Relaxed crystal structures

SiS2 (P42/nmc), relaxed in r2SCAN+rVV10:
{"group": "P4_2/nmc", "origin": 1, "cell": {"a": 3.362, "c": 11.076}, "sites": [["Si", "2a", 0, 0, 0], ["S", "4d", 0, 0.5, 0.121]]}

SnS2 (Imma), relaxed in r2SCAN+rVV10:
{"group": "Imma", "cell": {"a": 7.209, "b": 7.677, "c": 10.194}, "sites": [["Sn", "4a", 0, 0, 0], ["Sn", "4e", 0, 0.25, 0.3437], ["S", "8h", 0, 0.9724, 0.2433], ["S", "8i", 0.2495, 0.25, -0.012]]}

GeS2 (R-3m), relaxed in r2SCAN+rVV10:
{"group": "R-3m", "cell": {"a": 7.097, "c": 40.249}, "sites": [["Ge", "18h", 0.1761, 0.8239, 0.8958], ["Ge", "6c", 0, 0, 0.3022], ["S", "6c", 0, 0, 0.8715], ["S", "6c", 0, 0, 0.3532], ["S", "18h", 0.1598, 0.8402, 0.9489], ["S", "18h", 0.5046, 0.4954, 0.8716]]}
